Relaxed structures from a DFT study of interstitial P in In3AlAs4 (P-43m)

They can include metastable forms and reference structures, such as a clean host or a free molecule. Learned potentials proposed many of the starting structures, and made any amorphous part.

A periodic cell (Al6As24In18P, charge -3), relaxed in r2SCAN+rVV10:
49
Lattice="-5.9727 -5.9727 5.9727 -5.9727 5.9727 5.9727 -5.9727 0 -11.9455" pbc="T T T"
In -8.884 -0.044 -8.918
As -7.311 1.605 -7.595
As -10.496 -1.435 -7.344
Al -5.811 0.261 -6.197
Al -11.941 0.034 -5.972
In -8.887 2.967 -5.956
In -8.981 -2.957 -5.731
As -10.795 -4.838 -4.873
As -7.154 -1.112 -4.847
As -13.276 -1.427 -4.516
As -10.464 1.398 -4.527
P -8.891 -3.084 -3.11
In -11.605 -2.957 -3.116
In -3.124 -0.034 -3.121
In -6.267 -2.926 -2.986
In -8.896 -0.213 -3.048
In -11.908 2.983 -2.98
In -5.98 2.98 -2.994
In -14.81 -0.036 -2.855
As -4.646 -1.448 -1.472
As -7.423 1.39 -1.457
As -10.425 4.635 -1.548
As -10.624 -1.211 -1.251
As -13.391 1.54 -1.321
In -8.819 -2.948 -0.251
In -9.007 2.978 -0.053
Al -5.954 0.031 0.002
Al -12 0.145 0.15
As -10.421 -4.366 1.311
As -7.373 -1.422 1.409
As -4.46 1.374 1.426
As -13.41 -1.363 1.497
As -7.419 4.392 1.507
As -10.569 1.558 1.551
In -14.925 0.275 2.925
In -5.964 -2.999 3.013
In -9.017 -0.04 2.958
In -5.961 2.827 2.988
As -7.49 -4.649 4.412
As -7.465 1.374 4.549
As -4.54 4.408 4.486
As -10.445 -1.539 4.601
As -13.11 1.166 4.805
Al -6.187 5.72 5.778
In -9.119 2.89 5.935
In -8.824 -3.048 6.001
Al -11.812 -0.216 6.195
As -7.515 4.379 7.36
As -10.459 1.323 7.546

A periodic cell (Al6As24In18P, charge -1), relaxed in r2SCAN+rVV10:
49
Lattice="-5.9727 -5.9727 5.9727 -5.9727 5.9727 5.9727 -5.9727 0 -11.9455" pbc="T T T"
As -7.411 1.411 -7.502
In -9.06 -2.965 -6.086
Al -5.979 0.058 -6.017
In -8.955 2.93 -6.021
P -11.353 -4.106 -5.386
As -7.425 -1.36 -4.648
As -10.541 1.439 -4.561
As -4.565 1.486 -4.637
As -9.669 -3.975 -3.663
In -3.121 -0.061 -3.133
In -6.141 -2.968 -2.996
In -8.992 -0.024 -3.027
In -12.027 2.928 -3
In -5.96 2.97 -2.983
In -11.965 -2.906 -2.939
As -4.622 -1.444 -1.481
As -7.433 1.415 -1.473
As -13.438 1.403 -1.396
As -10.599 4.447 -1.398
As -10.569 -1.292 -1.348
In -8.957 -2.951 -0.077
Al -5.993 0.009 -0.041
In -8.993 2.918 -0.001
Al -11.97 0.082 0.095
As -4.549 1.467 1.321
As -13.374 -1.488 1.407
As -7.418 -1.409 1.397
As -7.425 4.499 1.392
As -10.566 1.481 1.517
In -3.007 0.036 2.846
In -5.995 2.931 2.933
In -6.036 -2.972 3.009
In -8.994 -0.021 2.964
In -14.841 -0.241 3.155
As -7.533 -4.645 4.365
As -4.566 -1.318 4.434
As -7.446 1.425 4.505
As -4.54 4.457 4.468
As -10.502 -1.446 4.553
As -13.32 1.352 4.643
Al -6.085 5.835 5.792
In -8.867 -3.006 5.915
Al -5.994 0.031 5.936
In -9.031 2.962 5.918
Al -11.885 -0.024 6.041
As -7.447 4.475 7.348
As -7.418 -1.374 7.392
As -10.534 1.465 7.447
In -8.992 0.008 8.944

A periodic cell (Al6As24In18P, charge +1), relaxed in r2SCAN+rVV10:
49
Lattice="-5.9727 -5.9727 5.9727 -5.9727 5.9727 5.9727 -5.9727 0 -11.9455" pbc="T T T"
As -7.23 1.286 -7.562
In -8.952 -2.953 -5.998
Al -5.886 -0.071 -5.995
In -9.028 2.01 -5.945
P -9.557 4.328 -5.336
As -7.378 -1.422 -4.56
As -10.514 -4.424 -4.505
As -4.563 1.418 -4.536
As -10.745 1.015 -4.34
In -11.754 3.152 -3.158
In -14.77 0.188 -3.061
In -5.923 -2.912 -2.977
In -11.96 -2.825 -3.021
In -2.951 0.047 -2.975
In -8.887 -0.127 -2.862
As -16.418 -1.114 -1.46
As -7.387 1.49 -1.467
As -13.27 1.649 -1.532
As -4.511 -1.359 -1.425
As -10.37 4.567 -1.441
As -7.332 -4.384 -1.326
As -10.542 -1.426 -1.336
Al -11.887 0.221 -0.104
Al -5.979 0.049 -0.022
In -8.859 3.027 0.047
In -8.984 -2.958 0.096
As -7.414 -1.354 1.414
As -13.381 -1.079 1.376
As -4.564 1.442 1.445
As -10.474 1.518 1.439
As -7.312 4.583 1.498
In -12.045 -2.928 2.84
In -5.968 -2.922 2.923
In -2.955 -0.058 2.873
In -8.946 0.056 2.979
In -14.885 0.247 3.117
In -5.877 3.019 3.081
As -10.609 -1.373 4.434
As -7.437 -4.4 4.502
As -4.519 -1.412 4.492
As -7.379 1.451 4.552
Al -6.001 -5.768 5.949
In -9.131 -2.981 5.882
Al -6.087 -0.146 5.915
In -8.96 3.009 5.931
Al -11.926 0.042 5.978
As -7.555 -1.486 7.337
As -7.348 4.582 7.269
As -10.498 1.477 7.383

A periodic cell (Al6As24In18P, charge +3), relaxed in r2SCAN+rVV10:
49
Lattice="-5.9727 -5.9727 5.9727 -5.9727 5.9727 5.9727 -5.9727 0 -11.9455" pbc="T T T"
In -8.885 0.033 -9.026
As -10.546 -1.49 -7.367
As -7.441 1.381 -7.34
In -8.772 -3.032 -5.973
In -8.975 2.978 -5.952
Al -11.951 5.856 -5.96
Al -5.966 -0.033 -5.947
As -10.545 -4.533 -4.568
As -4.569 1.439 -4.551
As -7.368 -1.436 -4.492
As -10.489 1.41 -4.53
As -13.375 4.467 -4.53
In -3.067 -0.064 -3.077
In -8.947 -0.01 -2.979
In -11.899 2.964 -2.997
In -6.011 2.966 -2.995
In -14.991 0.021 -2.923
In -11.943 -3.007 -2.811
As -13.295 1.354 -1.478
As -10.476 -1.418 -1.396
As -4.529 -1.418 -1.408
As -7.421 1.432 -1.429
As -10.535 4.544 -1.434
In -8.962 -3.028 -0.002
Al -11.91 -0.021 0.034
Al -6.008 -0.016 -0.025
In -8.961 2.993 -0.002
As -13.386 -1.434 1.409
As -7.442 -1.425 1.395
As -10.496 1.434 1.432
As -7.384 4.537 1.432
As -4.631 1.363 1.49
In -5.973 -3.004 2.816
In -8.963 -0.011 2.975
In -11.9 2.971 3
In -6.022 2.975 3.011
In -14.836 -0.069 3.075
As -10.546 -1.43 4.492
As -7.433 1.413 4.534
As -4.546 4.486 4.536
As -7.377 -4.539 4.577
As -13.347 1.443 4.555
In -9.149 -3.028 5.985
P -5.966 -3.018 5.963
Al -11.951 -0.034 5.951
Al -5.976 0.084 5.976
In -8.959 2.975 5.951
As -7.37 -1.498 7.369
As -10.476 1.371 7.353

A periodic cell (Al6As24In18P, charge -2, atomic moments summing to 0.5 μB), relaxed in r2SCAN+rVV10:
49
Lattice="-5.9727 -5.9727 5.9727 -5.9727 5.9727 5.9727 -5.9727 0 -11.9455" pbc="T T T"
In -8.887 -0.035 -8.916
As -7.301 1.585 -7.57
As -10.508 -1.425 -7.357
Al -5.807 0.27 -6.145
In -8.891 2.962 -5.97
In -8.979 -2.956 -5.807
As -10.773 -4.797 -4.833
As -7.194 -1.13 -4.817
As -13.295 -1.421 -4.52
As -10.48 1.421 -4.535
P -8.854 -3.076 -3.196
In -11.637 -2.928 -3.105
In -3.082 -0.027 -3.076
In -6.21 -2.926 -3.018
In -8.906 -0.122 -3.042
In -11.921 2.982 -2.969
In -14.849 -0.032 -2.888
As -4.637 -1.443 -1.47
As -10.45 4.629 -1.515
As -7.409 1.407 -1.447
As -10.601 -1.224 -1.281
As -13.397 1.511 -1.343
In -8.823 -2.932 -0.237
Al -5.952 0.024 0.01
In -9.005 2.975 -0.044
Al -11.998 0.133 0.128
As -10.393 -4.374 1.337
As -7.374 -1.424 1.416
As -4.464 1.377 1.431
As -13.394 -1.391 1.476
As -10.561 1.529 1.527
As -7.431 4.388 1.515
In -14.915 0.206 2.921
In -11.935 -2.993 2.981
In -5.965 -3.005 3.011
In -9.009 -0.043 2.965
In -5.959 2.833 2.993
As -7.44 -4.649 4.471
As -7.46 1.376 4.547
As -4.539 4.416 4.494
As -10.448 -1.533 4.599
As -13.139 1.202 4.757
Al -6.163 5.684 5.843
In -9.117 2.884 5.927
In -8.836 -3.048 6.004
Al -5.976 0.03 5.976
Al -11.859 -0.234 6.167
As -7.532 4.364 7.384
As -10.499 1.324 7.504

A periodic cell (Al6As24In18P, atomic moments summing to 0.5 μB), relaxed in r2SCAN+rVV10:
49
Lattice="-5.9727 -5.9727 5.9727 -5.9727 5.9727 5.9727 -5.9727 0 -11.9455" pbc="T T T"
As -7.418 1.412 -7.495
In -8.945 -2.845 -6.097
Al -5.963 0.055 -6.03
In -8.97 2.932 -6.014
P -11.315 -4.099 -5.371
As -7.372 -1.349 -4.594
As -10.542 1.417 -4.565
As -4.566 1.476 -4.628
As -9.725 -3.975 -3.717
In -3.116 -0.068 -3.131
In -6.078 -2.989 -2.976
In -8.992 -0.018 -3.017
In -12.008 2.932 -3.011
In -5.969 2.965 -2.991
In -12.031 -2.817 -2.9
As -4.604 -1.441 -1.467
As -7.432 1.415 -1.471
As -13.434 1.41 -1.408
As -10.587 4.456 -1.414
As -10.547 -1.308 -1.34
In -8.947 -2.97 -0.051
Al -5.999 0.002 -0.039
In -8.985 2.927 -0.005
Al -11.978 0.074 0.085
As -4.567 1.454 1.339
As -13.379 -1.49 1.395
As -7.42 -1.414 1.402
As -7.425 4.501 1.392
As -10.552 1.465 1.496
In -3.019 0.029 2.86
In -6.005 2.939 2.939
In -6.044 -2.997 2.981
In -8.992 -0.024 2.968
In -14.82 -0.235 3.146
As -7.542 -4.645 4.371
As -4.582 -1.353 4.435
As -10.518 -1.447 4.537
As -7.439 1.415 4.51
As -4.549 4.468 4.48
As -13.322 1.358 4.63
Al -6.12 5.821 5.787
In -8.923 -3.023 5.9
Al -5.997 0.012 5.94
In -9.018 2.961 5.918
Al -11.894 -0.03 6.031
As -7.46 -1.385 7.37
As -10.533 1.456 7.427
As -7.451 4.48 7.364
In -9.01 0.013 8.95

A periodic cell (Al6As24In18P, charge +2, atomic moments summing to 0.6 μB), relaxed in r2SCAN+rVV10:
49
Lattice="-5.9727 -5.9727 5.9727 -5.9727 5.9727 5.9727 -5.9727 0 -11.9455" pbc="T T T"
As -7.197 1.285 -7.596
In -8.957 -2.936 -5.991
Al -5.873 -0.055 -5.981
In -8.943 2.076 -5.983
P -9.641 4.406 -5.25
As -7.373 -1.409 -4.567
As -4.545 1.45 -4.559
As -10.515 -4.438 -4.525
As -10.701 1.137 -4.373
In -11.836 3.152 -3.067
In -5.916 -2.903 -2.989
In -11.937 -2.819 -3.036
In -2.966 0.055 -2.983
In -14.804 0.167 -3.046
In -8.872 -0.083 -2.894
As -13.31 1.612 -1.501
As -7.318 -4.412 -1.368
As -10.525 -1.404 -1.377
As -4.504 -1.364 -1.428
As -16.419 -1.181 -1.431
As -7.382 1.476 -1.438
As -10.377 4.558 -1.423
Al -11.896 0.189 -0.112
In -8.956 -2.951 0.043
Al -5.952 0.046 -0.016
In -8.871 3.011 0.056
As -13.389 -1.199 1.336
As -7.396 -1.362 1.399
As -10.498 1.495 1.43
As -4.545 1.463 1.443
As -7.332 4.59 1.492
In -11.999 -2.968 2.915
In -5.972 -2.916 2.935
In -2.973 -0.056 2.875
In -8.945 0.043 2.949
In -14.901 0.216 3.103
In -5.937 2.988 3.055
As -10.582 -1.365 4.445
As -7.438 -4.41 4.497
As -4.523 -1.402 4.501
As -7.405 1.442 4.55
In -9.084 -2.959 5.897
Al -6.063 -0.102 5.911
In -8.975 2.994 5.941
Al -6.04 -5.781 5.956
Al -11.926 0.028 5.976
As -7.365 4.566 7.287
As -7.517 -1.448 7.352
As -10.519 1.468 7.397

A periodic cell (Al6As24In18P, charge +2, atomic moments summing to 0.5 μB), relaxed in r2SCAN+rVV10:
49
Lattice="-5.9727 -5.9727 5.9727 -5.9727 5.9727 5.9727 -5.9727 0 -11.9455" pbc="T T T"
In -8.758 0.053 -8.968
As -10.528 -1.406 -7.385
As -7.379 1.515 -7.351
Al -11.934 -5.968 -5.953
Al -5.985 0.01 -5.975
In -8.865 -3.089 -5.938
Al -11.972 0.076 -5.936
In -8.989 3.029 -5.95
As -7.436 -1.409 -4.562
As -10.542 -4.51 -4.539
As -13.349 -1.392 -4.522
As -4.59 1.446 -4.525
As -10.511 1.458 -4.531
In -6.003 -2.963 -3.011
In -11.925 -2.947 -2.966
In -8.978 0.003 -2.994
In -3.057 -0.004 -2.999
In -11.925 3.003 -2.972
In -6.021 3.001 -2.99
As -13.339 1.405 -1.465
As -16.485 -1.388 -1.419
As -10.497 -1.408 -1.403
As -4.589 -1.421 -1.434
As -7.451 1.458 -1.446
As -10.528 4.581 -1.435
In -9.034 -3.098 -0.082
Al -6.007 0.031 -0.075
Al -11.948 0.003 0.02
In -8.989 3.013 -0.013
As -13.392 -1.405 1.433
As -7.463 -1.438 1.434
As -10.54 1.469 1.415
As -4.558 1.521 1.432
As -7.457 4.581 1.421
P -5.653 -0.303 2.696
In -6.012 -3.186 3.002
In -14.944 0.018 2.978
In -9.059 0.038 3.009
In -6.032 3.106 3.017
As -13.354 1.426 4.519
As -7.432 1.461 4.532
As -7.473 -4.613 4.588
As -10.579 -1.431 4.56
In -8.872 -2.864 5.905
Al -11.978 0.01 5.991
In -8.998 3.023 5.959
As -10.494 1.41 7.375
As -7.38 4.514 7.376
In -8.962 0.005 8.959

A periodic cell (Al6As24In18P, charge +2, atomic moments summing to 0.5 μB), relaxed in r2SCAN+rVV10:
49
Lattice="-5.9727 -5.9727 5.9727 -5.9727 5.9727 5.9727 -5.9727 0 -11.9455" pbc="T T T"
As -10.508 -1.445 -7.394
As -7.391 1.41 -7.393
In -8.961 2.941 -5.985
In -8.979 -2.936 -5.87
Al -6.096 0.01 -5.831
As -10.563 1.439 -4.572
As -10.509 -4.568 -4.48
As -13.325 -1.429 -4.527
As -4.535 1.416 -4.535
As -7.564 -1.322 -4.394
In -12.093 3.105 -3.288
In -11.938 -2.997 -2.957
In -6.092 -2.903 -2.958
In -14.887 -0.008 -3.021
In -3.023 0.059 -2.908
In -9.131 0.147 -2.802
As -16.41 -1.361 -1.381
As -4.554 -1.441 -1.43
As -7.325 1.42 -1.384
As -10.567 -1.465 -1.342
As -13.342 1.498 -1.344
As -10.63 4.478 -1.284
P -10.968 2.162 -0.874
In -8.951 -3.012 0.013
Al -5.917 -0.009 0.04
Al -12.059 -0.178 0.125
In -8.572 3.091 0.162
As -1.564 -1.272 1.306
As -7.373 -1.45 1.399
As -10.594 1.511 1.436
As -4.536 1.489 1.434
As -13.446 -1.562 1.546
As -7.263 4.727 1.589
In -11.865 -3.008 3.035
In -5.96 -2.976 2.986
In -14.941 -0.054 3.027
In -8.864 -0.009 2.956
In -3.041 0.052 3.024
In -5.884 3.04 3.045
As -10.478 -1.366 4.523
As -7.362 1.458 4.521
As -7.399 -4.479 4.552
As -13.39 1.401 4.553
Al -5.954 -5.901 5.95
Al -5.977 -0.017 5.945
In -8.963 2.97 5.92
In -8.941 -2.931 5.988
Al -11.873 0.063 5.971
As -10.46 1.468 7.427

A periodic cell (Al6As24In18P, charge +1), relaxed in r2SCAN+rVV10:
49
Lattice="-5.9727 -5.9727 5.9727 -5.9727 5.9727 5.9727 -5.9727 0 -11.9455" pbc="T T T"
As -7.676 0.966 -7.201
In -8.866 3.082 -6.14
In -9.012 -2.858 -6.03
Al -5.96 -0.165 -5.891
As -10.369 -4.758 -4.773
As -10.504 1.575 -4.665
As -4.579 1.438 -4.613
As -7.426 -1.506 -4.466
In -8.91 0.18 -3.16
In -12.003 -4.106 -2.969
In -3.019 0.029 -3.05
In -11.975 2.997 -3.024
In -6.005 -3.019 -2.902
As -12.672 -1.721 -2.474
As -4.578 -1.372 -1.484
As -10.482 -1.141 -1.513
As -13.461 1.513 -1.474
As -7.407 1.498 -1.474
As -10.515 4.527 -1.479
In -9.067 -2.987 -0.148
Al -6.001 0.041 -0.067
Al -11.965 0.159 -0.013
In -8.963 3.017 -0.017
As -7.512 -1.395 1.296
As -13.253 -1.459 1.351
As -10.544 1.524 1.44
As -4.538 1.457 1.363
As -7.411 4.568 1.404
In -6.149 -2.97 2.896
In -3.173 -0.171 2.874
In -14.855 -0.135 2.907
In -9.001 0.026 2.915
In -5.997 2.97 2.905
In -11.866 -2.97 2.998
As -7.447 -4.54 4.522
As -4.734 -1.465 4.506
As -13.444 1.373 4.509
As -7.443 1.458 4.458
As -10.455 -1.403 4.565
Al -5.989 5.881 5.819
Al -11.975 0.001 5.937
Al -5.981 0.13 5.916
In -8.979 3.035 5.861
In -8.856 -2.916 6.036
P -7.439 -1.106 7.331
As -10.638 1.578 7.271
As -7.417 4.535 7.331
In -9.102 0.216 8.823
As -10.5 -1.427 10.341

A periodic cell (Al6As24In18P, charge +1), relaxed in r2SCAN+rVV10:
49
Lattice="-5.9727 -5.9727 5.9727 -5.9727 5.9727 5.9727 -5.9727 0 -11.9455" pbc="T T T"
In -8.958 0.003 -8.912
As -7.348 1.457 -7.432
As -10.454 -1.452 -7.345
In -8.85 3.097 -6.069
In -8.846 -3.09 -5.99
Al -11.862 0.046 -5.979
Al -6.028 0.021 -5.921
As -10.455 -4.617 -4.592
As -10.399 1.523 -4.609
As -7.382 -1.471 -4.525
As -4.594 1.435 -4.494
In -11.896 3.137 -3.217
In -11.912 -3.046 -3.118
In -8.941 0.007 -3.06
In -3.006 0.006 -2.979
In -5.923 2.896 -2.794
In -6.006 -2.829 -2.742
As -13.574 1.605 -1.962
As -10.484 -1.493 -1.554
As -7.526 -4.491 -1.37
As -7.477 1.369 -1.363
As -4.535 -1.289 -1.293
As -10.659 4.457 -1.323
Al -12.095 0.115 -0.837
In -9.072 2.886 0.048
In -9.016 -2.935 0.125
Al -6.002 0.066 0.122
As -1.456 -1.298 1.337
P -12.588 0.673 1.296
As -7.499 4.487 1.444
As -7.429 -1.389 1.509
As -4.537 1.462 1.513
As -13.408 -1.49 1.736
As -10.463 1.484 1.854
In -5.94 -2.934 3.009
In -5.992 3.014 3.01
In -8.9 -0.103 3.225
In -15.095 -0.039 3.172
As -7.403 -4.505 4.483
As -7.368 1.47 4.614
As -10.561 -1.451 4.696
Al -5.973 -5.912 5.888
In -8.934 -3.037 6.008
Al -12.099 0.011 5.987
In -8.971 3.014 5.99
As -7.348 -1.427 7.337
As -10.646 1.478 7.301
In -9.113 -0.061 8.69
As -10.498 -1.379 10.469

A periodic cell (Al6As24In18P, atomic moments summing to 0.5 μB), relaxed in r2SCAN+rVV10:
49
Lattice="-5.9727 -5.9727 5.9727 -5.9727 5.9727 5.9727 -5.9727 0 -11.9455" pbc="T T T"
In -8.877 0.033 -9.023
As -7.364 1.534 -7.436
In -8.86 -2.829 -6.054
Al -11.902 0.061 -5.992
Al -5.886 0.13 -6.023
In -8.959 3.019 -5.968
As -13.303 -1.401 -4.579
As -7.306 -1.268 -4.612
As -10.503 1.478 -4.534
As -11.379 -5.432 -4.113
P -9.799 -3.775 -3.941
In -2.983 0.038 -3.062
In -5.983 -2.864 -3.007
In -14.84 0.019 -2.985
In -8.898 0.072 -3.013
In -11.957 3.071 -3.039
In -11.878 -2.712 -2.827
As -4.518 -1.368 -1.462
As -10.47 4.59 -1.452
As -13.332 1.491 -1.426
As -7.355 1.498 -1.45
As -10.433 -1.199 -1.295
In -8.899 -2.906 -0.014
Al -5.928 0.058 -0.037
In -8.972 2.987 -0.015
Al -11.92 0.148 0.092
As -10.468 -4.435 1.397
As -13.37 -1.353 1.414
As -7.341 -1.359 1.406
As -4.49 1.451 1.391
As -7.405 4.544 1.395
As -10.49 1.513 1.518
In -5.922 -2.924 2.947
In -5.95 2.985 2.907
In -11.915 -2.906 2.971
In -8.912 0.018 2.983
In -14.723 0.064 3.134
As -7.404 -4.492 4.432
As -4.51 -1.352 4.5
As -7.363 1.457 4.508
As -10.458 -1.4 4.55
As -13.205 1.519 4.658
Al -6.151 5.779 5.705
In -9.087 2.871 5.878
In -8.903 -2.981 5.956
Al -11.877 -0.014 6.027
As -7.56 4.404 7.275
As -10.499 1.389 7.459
As -10.468 -1.461 10.415

A periodic cell (Al6As24In18P, atomic moments summing to 0.5 μB), relaxed in r2SCAN+rVV10:
49
Lattice="-5.9727 -5.9727 5.9727 -5.9727 5.9727 5.9727 -5.9727 0 -11.9455" pbc="T T T"
As -7.838 2.003 -7.999
As -10.486 -1.429 -7.429
P -5.84 1.211 -7.276
Al -11.941 -5.928 -5.96
In -8.945 -3.053 -6.036
In -9.012 3.081 -5.934
Al -5.753 -0.342 -5.636
As -10.502 -4.528 -4.55
As -10.481 1.412 -4.575
As -7.466 -1.565 -4.454
As -13.315 4.521 -4.537
As -4.449 1.321 -4.339
In -11.893 -2.661 -3.321
In -8.958 0.001 -2.968
In -11.882 2.963 -2.973
In -2.857 -0.059 -2.844
As -13.34 1.4 -1.465
As -7.325 1.357 -1.474
As -4.494 -1.499 -1.396
As -10.54 -1.413 -1.44
As -10.382 4.334 -1.33
In -9.086 -3.109 -0.025
Al -5.986 -0.089 -0.034
Al -11.953 -0.008 0.012
In -8.819 2.816 0.056
As -4.595 1.397 1.345
As -7.469 -1.49 1.368
As -7.381 4.539 1.423
As -13.389 -1.412 1.467
As -10.508 1.387 1.454
In -5.98 -2.954 2.943
In -3.045 -0.052 2.863
In -5.91 3.027 2.927
In -11.93 -2.988 2.978
In -8.937 -0.042 2.978
In -11.921 2.917 3.043
In -15.007 -0.012 3.076
As -7.378 1.491 4.426
As -10.529 -1.42 4.536
As -7.344 -4.487 4.586
As -13.389 1.396 4.57
Al -5.942 0.108 5.826
In -8.993 -2.993 5.944
Al -11.944 -0.001 5.983
In -8.902 2.931 5.995
As -7.476 -1.22 7.169
As -10.516 1.432 7.408
In -8.963 0.005 8.953
As -10.551 -1.368 10.515

A periodic cell (Al6As24In18P, charge -1), relaxed in r2SCAN+rVV10:
49
Lattice="-5.9727 -5.9727 5.9727 -5.9727 5.9727 5.9727 -5.9727 0 -11.9455" pbc="T T T"
As -7.419 1.523 -7.543
Al -6.008 0.107 -6.146
In -9.047 -2.938 -5.986
In -8.976 2.959 -5.999
As -10.632 -4.59 -4.693
As -7.455 -1.245 -4.741
As -10.548 1.439 -4.559
As -4.557 1.419 -4.638
In -6.067 -2.845 -3.18
In -11.857 -2.94 -3.053
In -11.989 3.029 -3.055
In -8.988 -0.002 -3.011
In -3.016 0.018 -3.043
In -5.959 2.959 -3.036
In -14.83 -0.04 -2.876
P -8.218 -3.899 -2.322
As -4.612 -1.375 -1.509
As -7.433 1.454 -1.479
As -10.531 4.549 -1.478
As -10.571 -1.339 -1.409
As -13.385 1.53 -1.4
As -6.577 -4.105 -0.578
Al -0.111 -0.017 -0.118
In -8.971 -2.952 0.01
Al -6.017 0.036 -0.031
Al -11.997 0.077 -0.018
In -9.028 2.939 -0.025
As -13.361 -1.458 1.371
As -1.518 -1.432 1.353
As -4.562 1.431 1.404
As -7.47 -1.308 1.451
As -10.577 1.435 1.467
As -7.47 4.417 1.477
In -15.025 -0.079 2.809
In -5.993 -2.953 2.888
In -3.005 0.005 2.954
In -5.998 2.919 3.01
In -8.994 0.065 3.06
As -7.431 -4.514 4.432
As -10.501 -1.503 4.531
As -4.605 -1.386 4.498
As -4.568 4.515 4.53
As -7.462 1.474 4.614
In -8.938 -3.027 5.958
Al -6.015 0.019 5.963
In -9.143 2.967 5.968
Al -11.858 -0.23 6.15
As -7.4 -1.431 7.386
As -10.44 1.323 7.552

A periodic cell (Al6As24In18P, charge -1), relaxed in r2SCAN+rVV10:
49
Lattice="-5.9727 -5.9727 5.9727 -5.9727 5.9727 5.9727 -5.9727 0 -11.9455" pbc="T T T"
In -8.901 -0.059 -8.878
As -7.335 1.397 -7.35
As -10.474 -1.505 -7.343
As -10.488 4.46 -7.324
In -8.912 -3.098 -5.926
Al -5.966 -0.076 -5.913
In -8.993 2.762 -5.895
Al -11.904 5.956 -5.931
As -13.359 4.538 -4.556
As -10.564 -4.522 -4.456
As -7.388 -1.487 -4.499
As -10.614 1.231 -4.506
As -4.435 1.312 -4.547
P -7.985 3.552 -3.684
In -11.824 3.064 -3.063
In -2.894 -0.092 -2.96
In -11.961 -2.938 -2.942
In -14.873 -0.026 -2.851
In -8.882 -0.008 -2.948
In -5.796 2.789 -2.909
As -13.244 1.546 -1.516
As -10.406 -1.481 -1.407
As -4.463 -1.505 -1.39
As -10.485 4.579 -1.393
As -7.271 1.266 -1.31
Al -11.695 0.142 -0.081
In -8.833 2.993 -0.099
In -8.879 -3.09 -0.016
Al -5.911 -0.159 0.109
As -13.78 -0.636 0.638
As -10.332 1.49 1.435
As -7.312 4.486 1.43
As -7.369 -1.56 1.489
As -4.516 1.329 1.502
In -5.908 -3.056 3.035
In -14.85 0.016 2.995
In -8.894 -0.048 2.989
In -5.922 2.95 3.021
In -11.859 2.957 2.975
As -13.243 1.366 4.543
As -7.357 -4.597 4.568
As -10.447 -1.486 4.551
As -7.346 1.353 4.558
In -8.97 -3.103 6.003
Al -6.032 -0.155 6.012
Al -11.852 -0.058 6.009
In -8.895 2.891 6.008
As -7.494 -1.499 7.442
As -10.448 1.362 7.464

A periodic cell (Al12As48In36P, atomic moments summing to 0.5 μB), relaxed in r2SCAN+rVV10:
97
Lattice="5.9727 11.9455 5.9727 5.9727 5.9727 -11.9455 -5.9727 11.9455 -5.9727" pbc="T T T"
As 2.118 19.971 -15.784
In 2.999 11.954 -14.912
In 2.998 23.903 -14.915
As 4.555 13.381 -13.355
As 1.408 16.465 -13.377
As 4.554 25.32 -13.357
Al 0.017 11.967 -11.926
In 2.996 14.946 -11.932
Al 0.014 17.916 -11.943
In 3.007 20.896 -11.937
Al 5.974 23.871 -11.937
As 4.501 10.533 -10.519
As 1.413 13.425 -10.507
As -1.436 16.502 -10.524
As 4.561 16.492 -10.503
As 1.435 19.347 -10.524
As 7.379 19.408 -10.536
As 4.542 22.471 -10.495
As 7.399 25.301 -10.509
In 8.827 17.839 -9.079
In 2.988 5.999 -8.985
In -0.007 8.965 -8.953
In 2.951 11.974 -8.969
In 5.946 14.887 -8.952
In 3.006 17.93 -8.96
In 0.006 20.905 -8.961
In 5.961 26.849 -8.967
In -3.023 11.975 -8.942
In -0.026 14.952 -8.94
In 5.982 20.932 -8.926
In 2.985 23.909 -8.95
In 5.916 9.184 -8.775
As 10.343 19.236 -7.557
As 4.561 7.406 -7.411
As 1.419 10.532 -7.405
As -1.446 13.384 -7.374
As 4.524 13.355 -7.38
As 1.45 16.498 -7.414
As 7.367 16.454 -7.409
As 4.558 19.358 -7.391
As 1.433 22.469 -7.406
As 7.419 22.481 -7.371
As 4.541 25.322 -7.381
As 7.434 10.658 -7.247
Al 11.76 17.746 -6.151
In 2.979 2.992 -5.968
In 2.999 8.98 -5.992
Al -0.002 11.944 -5.957
In 2.986 14.932 -5.972
In 8.924 14.896 -5.974
In -2.801 15.16 -6.004
Al 5.967 17.901 -5.971
Al 0.107 17.992 -5.986
In 8.978 20.851 -6.003
In 3.045 20.97 -5.976
Al 0.011 5.988 -5.947
Al 5.959 12.017 -5.865
As 1.434 7.447 -4.559
As -1.437 10.487 -4.569
As 1.503 19.404 -4.568
As 7.382 19.353 -4.555
As 4.531 10.524 -4.52
As 1.425 13.374 -4.541
As 7.376 13.43 -4.468
As 10.466 16.433 -4.538
As 4.533 16.493 -4.534
As -1.268 16.637 -4.5
As 4.56 22.517 -4.51
In 2.975 6.003 -3.019
In 0 8.962 -2.978
In 2.981 11.953 -2.965
In 0.025 14.929 -2.964
In 2.991 17.938 -2.984
In -0.016 20.862 -3.027
In -2.845 11.837 -2.85
In 5.959 14.986 -2.924
As 1.435 4.564 -1.463
As 4.568 7.386 -1.45
As 1.418 22.401 -1.482
As 1.433 10.515 -1.419
As 4.546 13.381 -1.409
As 1.453 16.501 -1.419
As 7.42 16.537 -1.408
As 4.555 19.348 -1.421
As -1.342 13.363 -1.349
Al 0.006 5.955 0.008
In 2.988 8.916 -0.032
Al 5.966 11.927 0.004
Al 0.048 11.952 0.046
In 3.023 14.962 0.023
In 2.959 20.875 -0.012
P 0.563 1.868 0.521
As 1.429 7.384 1.428
As 4.522 10.482 1.399
As 7.378 13.381 1.423
As 4.576 16.505 1.467
In 5.939 14.873 3.035
